Relaxed point defects in Lu2OsAl3 (R-3m)

Each is one defect in a periodic cell, named by the atoms that it adds and removes. Nearby atoms may have rearranged, and its site needn't be the most stable one. Unless it was free, the lattice is the bulk crystal's, which may come from another functional.

One interstitial He atom (Al12HeLu8Os4), relaxed in r2SCAN with the lattice free:
25
Lattice="-5.3862 3.1071 -4.388 10.7874 0.0113 -0.0107 5.3839 -9.3252 0" pbc="T T T"
Os 2.702 -1.504 -4.371
Os 0.054 3.083 -4.371
Lu 2.81 1.617 -4.077
Lu 0.009 -3.133 -3.89
Lu 5.435 -3.085 -3.877
Lu -2.704 1.565 -3.89
Al -1.343 -0.781 -2.264
Al 5.254 -7.761 -2.197
Al 10.804 -7.76 -2.204
Al 1.352 -5.442 -2.19
Al 6.728 -5.384 -2.195
Al 9.454 -5.423 -2.204
Al 8.11 -3.103 -2.222
Al 1.295 -0.904 -2.197
Al 4.09 -0.816 -2.195
Al 6.757 -0.759 -2.222
He 2.291 1.317 -2.214
Al 4.055 -5.421 -2.149
Al 2.721 -3.112 -2.149
Lu 13.464 -7.737 -0.518
Lu 5.43 -3.088 -0.504
Lu 10.805 -3.131 -0.518
Lu 8.173 -7.721 -0.335
Os 5.466 -9.284 -0.043
Os 13.445 -4.677 -0.012
